Relaxed structures from a DFT study of atomic H adsorbed on Rh(111) precovered with 23.5 B per nm²

They can include metastable forms and reference structures, such as a clean host or a free molecule. Learned potentials proposed many of the starting structures, and made any amorphous part.

A slab (B37HRh100), relaxed in rev-vdW-DF2 with the first 50 atoms held:
138
Lattice="13.4753 0 0 -6.7377 11.67 0 0 0 22.5" pbc="T T F"
Rh 0 1.556 6
Rh 2.695 1.556 6
Rh 5.39 1.556 6
Rh 8.085 1.556 6
Rh 10.78 1.556 6
Rh -1.347 3.89 6
Rh 1.348 3.89 6
Rh 4.043 3.89 6
Rh 6.738 3.89 6
Rh 9.433 3.89 6
Rh -2.695 6.224 6
Rh 0 6.224 6
Rh 2.695 6.224 6
Rh 5.39 6.224 6
Rh 8.085 6.224 6
Rh -4.043 8.558 6
Rh -1.347 8.558 6
Rh 1.348 8.558 6
Rh 4.043 8.558 6
Rh 6.738 8.558 6
Rh -5.39 10.892 6
Rh -2.695 10.892 6
Rh 0 10.892 6
Rh 2.695 10.892 6
Rh 5.39 10.892 6
Rh 1.348 0.778 8.2
Rh 4.043 0.778 8.2
Rh 6.738 0.778 8.2
Rh 9.433 0.778 8.2
Rh 12.128 0.778 8.2
Rh 0 3.112 8.2
Rh 2.695 3.112 8.2
Rh 5.39 3.112 8.2
Rh 8.085 3.112 8.2
Rh 10.78 3.112 8.2
Rh -1.347 5.446 8.2
Rh 1.348 5.446 8.2
Rh 4.043 5.446 8.2
Rh 6.738 5.446 8.2
Rh 9.433 5.446 8.2
Rh -2.695 7.78 8.2
Rh 0 7.78 8.2
Rh 2.695 7.78 8.2
Rh 5.39 7.78 8.2
Rh 8.085 7.78 8.2
Rh -4.043 10.114 8.2
Rh -1.347 10.114 8.2
Rh 1.348 10.114 8.2
Rh 4.043 10.114 8.2
Rh 6.738 10.114 8.2
Rh 6.73 6.999 10.346
Rh -5.378 9.336 10.321
Rh -0.001 9.343 10.336
Rh 5.38 9.336 10.344
Rh 6.727 11.643 10.348
Rh 2.691 0.008 10.437
Rh 5.372 0.008 10.36
Rh 8.083 0.004 10.37
Rh 10.775 0.006 10.397
Rh -1.341 2.336 10.371
Rh 1.344 2.335 10.383
Rh 4.028 2.341 10.36
Rh 9.43 2.338 10.362
Rh 6.749 2.352 10.351
Rh -2.699 4.674 10.361
Rh -0.002 4.664 10.391
Rh 2.686 4.665 10.362
Rh 5.387 4.672 10.384
Rh 8.079 4.675 10.371
Rh -4.038 6.994 10.369
Rh -1.36 7.008 10.371
Rh 1.336 7.002 10.369
Rh 4.044 6.995 10.381
Rh -2.673 9.345 10.398
Rh 2.69 9.343 10.359
Rh -0.001 1.48 12.526
Rh 5.39 1.586 12.512
Rh 4.033 3.913 12.537
Rh -4.036 8.509 12.543
Rh 6.705 8.529 12.548
Rh 8.083 1.615 12.607
Rh 10.767 1.581 12.636
Rh 9.406 3.85 12.563
Rh 0.02 6.184 12.569
Rh 8.074 6.238 12.597
Rh 2.7 6.257 12.606
Rh 3.989 8.527 12.582
Rh 1.374 8.568 12.593
Rh -5.466 10.808 12.617
Rh -0.06 10.984 12.568
Rh 6.754 3.919 12.735
Rh -1.339 8.562 12.737
Rh 5.381 10.844 12.717
Rh -1.38 3.861 12.758
Rh 5.34 6.226 12.813
Rh -2.722 6.256 12.779
Rh 2.677 10.957 12.816
Rh 1.35 3.841 12.886
Rh -2.778 10.812 12.912
Rh 2.698 1.503 12.981
B -0.165 2.931 14.024
B -0.01 9.524 14.001
B 4.334 0.662 14.122
B 10.579 4.572 14.139
B 8.166 9.03 14.133
B 2.806 4.86 14.19
B 1.337 5.667 14.215
B 5.546 7.906 14.24
B 6.976 0.689 14.263
B 11.902 0.671 14.324
B 8.975 5.025 14.287
B -1.394 5.319 14.311
B 2.912 9.403 14.285
B 1.38 0.491 14.446
B 5.858 4.902 14.44
B 7.325 7.551 14.384
B 0.221 7.855 14.449
B 4.686 9.261 14.437
B 1.102 10.763 14.365
B 8.635 0.661 14.468
B 10.231 0.716 14.527
B 4.199 2.329 14.483
B 5.666 3.23 14.5
B -1.43 7.096 14.493
B -2.631 8.166 14.452
B -3.61 9.418 14.53
B -4.579 10.73 14.535
B 4.186 10.813 14.462
B 7.564 5.77 14.627
B 1.289 2.258 14.731
B 2.668 3.132 14.738
B 4.156 4.033 14.728
B -0.113 1.358 14.751
B 5.667 1.555 14.781
B 1.364 9.073 14.828
B -0.063 6.234 14.854
B 6.119 6.51 15.161
H 5.639 6.549 16.265

A slab (B37HRh100), relaxed in rev-vdW-DF2 with the first 50 atoms held:
138
Lattice="13.4753 0 0 -6.7377 11.67 0 0 0 22.5" pbc="T T F"
Rh 0 1.556 6
Rh 2.695 1.556 6
Rh 5.39 1.556 6
Rh 8.085 1.556 6
Rh 10.78 1.556 6
Rh -1.347 3.89 6
Rh 1.348 3.89 6
Rh 4.043 3.89 6
Rh 6.738 3.89 6
Rh 9.433 3.89 6
Rh -2.695 6.224 6
Rh 0 6.224 6
Rh 2.695 6.224 6
Rh 5.39 6.224 6
Rh 8.085 6.224 6
Rh -4.043 8.558 6
Rh -1.347 8.558 6
Rh 1.348 8.558 6
Rh 4.043 8.558 6
Rh 6.738 8.558 6
Rh -5.39 10.892 6
Rh -2.695 10.892 6
Rh 0 10.892 6
Rh 2.695 10.892 6
Rh 5.39 10.892 6
Rh 1.348 0.778 8.2
Rh 4.043 0.778 8.2
Rh 6.738 0.778 8.2
Rh 9.433 0.778 8.2
Rh 12.128 0.778 8.2
Rh 0 3.112 8.2
Rh 2.695 3.112 8.2
Rh 5.39 3.112 8.2
Rh 8.085 3.112 8.2
Rh 10.78 3.112 8.2
Rh -1.347 5.446 8.2
Rh 1.348 5.446 8.2
Rh 4.043 5.446 8.2
Rh 6.738 5.446 8.2
Rh 9.433 5.446 8.2
Rh -2.695 7.78 8.2
Rh 0 7.78 8.2
Rh 2.695 7.78 8.2
Rh 5.39 7.78 8.2
Rh 8.085 7.78 8.2
Rh -4.043 10.114 8.2
Rh -1.347 10.114 8.2
Rh 1.348 10.114 8.2
Rh 4.043 10.114 8.2
Rh 6.738 10.114 8.2
Rh 8.081 0.013 10.348
Rh 6.767 2.354 10.345
Rh -5.382 9.341 10.337
Rh -0.001 9.341 10.338
Rh 2.692 9.326 10.339
Rh 2.694 0.008 10.438
Rh 5.379 0.006 10.355
Rh 10.779 0.005 10.391
Rh 1.342 2.33 10.384
Rh 4.027 2.342 10.355
Rh 9.446 2.346 10.37
Rh 12.121 2.328 10.397
Rh -2.697 4.671 10.373
Rh -0.003 4.658 10.393
Rh 2.688 4.663 10.361
Rh 5.39 4.672 10.374
Rh 8.086 4.678 10.366
Rh -4.04 6.996 10.378
Rh -1.359 7.005 10.376
Rh 1.335 6.994 10.364
Rh 4.04 7.001 10.367
Rh 6.721 7.008 10.354
Rh -2.673 9.346 10.401
Rh 5.382 9.342 10.358
Rh 6.728 11.643 10.354
Rh 0.003 1.484 12.523
Rh 5.411 1.6 12.476
Rh 4.056 3.914 12.54
Rh 8.1 1.589 12.615
Rh 9.4 3.859 12.602
Rh 0.029 6.165 12.575
Rh 8.061 6.218 12.559
Rh 2.72 6.255 12.597
Rh -4.04 8.53 12.555
Rh 1.37 8.532 12.579
Rh 3.992 8.55 12.592
Rh 6.725 8.556 12.578
Rh -5.45 10.842 12.643
Rh 2.652 10.889 12.634
Rh -0.055 10.993 12.571
Rh 10.741 1.565 12.732
Rh 6.752 3.917 12.68
Rh 5.351 6.249 12.749
Rh -1.333 8.553 12.728
Rh -1.365 3.836 12.777
Rh -2.73 6.257 12.817
Rh 5.36 10.867 12.782
Rh 1.376 3.831 12.883
Rh -2.742 10.824 12.923
Rh 2.753 1.509 12.982
B -0.118 2.921 14.038
B 0.003 9.517 13.977
B 4.468 0.681 14.103
B 10.612 4.549 14.14
B 2.861 4.84 14.179
B 9.089 5.256 14.246
B 1.376 5.638 14.216
B -5.255 9.15 14.161
B 8.993 0.503 14.298
B 7.226 0.654 14.334
B -1.356 5.301 14.312
B 5.518 8.095 14.335
B 2.878 9.489 14.284
B 1.195 10.716 14.312
B 11.981 0.708 14.378
B 5.931 4.962 14.441
B 4.606 9.47 14.406
B 3.962 11.1 14.429
B 1.464 0.503 14.473
B 4.347 2.323 14.523
B 5.771 3.291 14.505
B -1.391 7.077 14.51
B 0.245 7.842 14.459
B 7.343 7.771 14.515
B -2.6 8.135 14.454
B -3.522 9.433 14.503
B -4.47 10.766 14.536
B 5.888 1.59 14.697
B 1.368 2.276 14.708
B 2.772 3.096 14.733
B 4.222 4.023 14.733
B 7.753 6.074 14.71
B 6.16 6.597 14.744
B -0.014 1.355 14.765
B 1.363 9.055 14.821
B -0.023 6.212 14.855
B 10.419 1.045 15.004
H 10.424 1.785 15.947

A slab (B37HRh100), relaxed in rev-vdW-DF2 with the first 50 atoms held:
138
Lattice="13.4753 0 0 -6.7377 11.67 0 0 0 22.5" pbc="T T F"
Rh 0 1.556 6
Rh 2.695 1.556 6
Rh 5.39 1.556 6
Rh 8.085 1.556 6
Rh 10.78 1.556 6
Rh -1.347 3.89 6
Rh 1.348 3.89 6
Rh 4.043 3.89 6
Rh 6.738 3.89 6
Rh 9.433 3.89 6
Rh -2.695 6.224 6
Rh 0 6.224 6
Rh 2.695 6.224 6
Rh 5.39 6.224 6
Rh 8.085 6.224 6
Rh -4.043 8.558 6
Rh -1.347 8.558 6
Rh 1.348 8.558 6
Rh 4.043 8.558 6
Rh 6.738 8.558 6
Rh -5.39 10.892 6
Rh -2.695 10.892 6
Rh 0 10.892 6
Rh 2.695 10.892 6
Rh 5.39 10.892 6
Rh 1.348 0.778 8.2
Rh 4.043 0.778 8.2
Rh 6.738 0.778 8.2
Rh 9.433 0.778 8.2
Rh 12.128 0.778 8.2
Rh 0 3.112 8.2
Rh 2.695 3.112 8.2
Rh 5.39 3.112 8.2
Rh 8.085 3.112 8.2
Rh 10.78 3.112 8.2
Rh -1.347 5.446 8.2
Rh 1.348 5.446 8.2
Rh 4.043 5.446 8.2
Rh 6.738 5.446 8.2
Rh 9.433 5.446 8.2
Rh -2.695 7.78 8.2
Rh 0 7.78 8.2
Rh 2.695 7.78 8.2
Rh 5.39 7.78 8.2
Rh 8.085 7.78 8.2
Rh -4.043 10.114 8.2
Rh -1.347 10.114 8.2
Rh 1.348 10.114 8.2
Rh 4.043 10.114 8.2
Rh 6.738 10.114 8.2
Rh 4.022 2.342 10.35
Rh 6.759 2.338 10.326
Rh -5.378 9.339 10.34
Rh 0 9.345 10.343
Rh 6.732 11.637 10.348
Rh 2.698 0.006 10.423
Rh 5.372 0.005 10.36
Rh 10.779 0.004 10.396
Rh -1.348 2.339 10.354
Rh 1.349 2.337 10.377
Rh 9.425 2.338 10.373
Rh -0.002 4.671 10.384
Rh 2.688 4.67 10.364
Rh 5.39 4.668 10.385
Rh 8.077 4.676 10.363
Rh 10.773 4.672 10.366
Rh -1.359 7.01 10.377
Rh 1.337 7.005 10.374
Rh 4.047 6.995 10.376
Rh 6.726 7.002 10.36
Rh 9.436 6.99 10.385
Rh -2.674 9.35 10.41
Rh 2.696 9.34 10.361
Rh 5.391 9.332 10.354
Rh 1.345 11.667 10.376
Rh -0.024 1.493 12.488
Rh 5.389 1.65 12.454
Rh 8.085 1.622 12.61
Rh 10.765 1.591 12.631
Rh 4.041 3.918 12.565
Rh 6.745 3.901 12.648
Rh 9.408 3.865 12.603
Rh 0.044 6.186 12.582
Rh 8.077 6.202 12.571
Rh 2.727 6.252 12.608
Rh -4.035 8.535 12.558
Rh 4.009 8.527 12.572
Rh 6.739 8.53 12.58
Rh 1.39 8.563 12.594
Rh -0.093 10.994 12.616
Rh -1.353 3.861 12.722
Rh -1.337 8.558 12.726
Rh -5.451 10.845 12.664
Rh 5.381 10.845 12.714
Rh 5.366 6.218 12.791
Rh -2.714 6.263 12.813
Rh 2.677 10.964 12.811
Rh 2.7 1.505 12.853
Rh 1.369 3.837 12.878
Rh -2.737 10.884 13.025
B -0.16 2.935 14.006
B 0.025 9.468 13.983
B 10.664 4.513 14.122
B 5.033 0.539 14.175
B 2.852 4.817 14.207
B 1.379 5.622 14.214
B -5.228 9.178 14.185
B 1.381 0.529 14.286
B 6.964 0.651 14.265
B 11.877 0.67 14.32
B 4.333 2.269 14.344
B -1.332 5.292 14.309
B 9.185 5.273 14.25
B 5.596 7.96 14.331
B 2.915 9.407 14.267
B 6.427 4.927 14.425
B 4.677 9.273 14.435
B 1.142 10.719 14.37
B 4.174 10.825 14.447
B 8.615 0.645 14.483
B 10.209 0.732 14.514
B -1.359 7.066 14.511
B 0.281 7.814 14.496
B -2.572 8.106 14.474
B -3.462 9.416 14.48
B -4.42 10.745 14.481
B 2.72 2.928 14.632
B 7.452 7.774 14.569
B -0.126 1.337 14.703
B 1.264 2.246 14.677
B 6.324 6.552 14.707
B 5.691 3.442 14.759
B 4.067 3.898 14.822
B 7.909 6.117 14.775
B 1.384 9.045 14.849
B 5.885 1.785 14.852
B -0.009 6.192 14.873
H -4.672 11.584 15.416
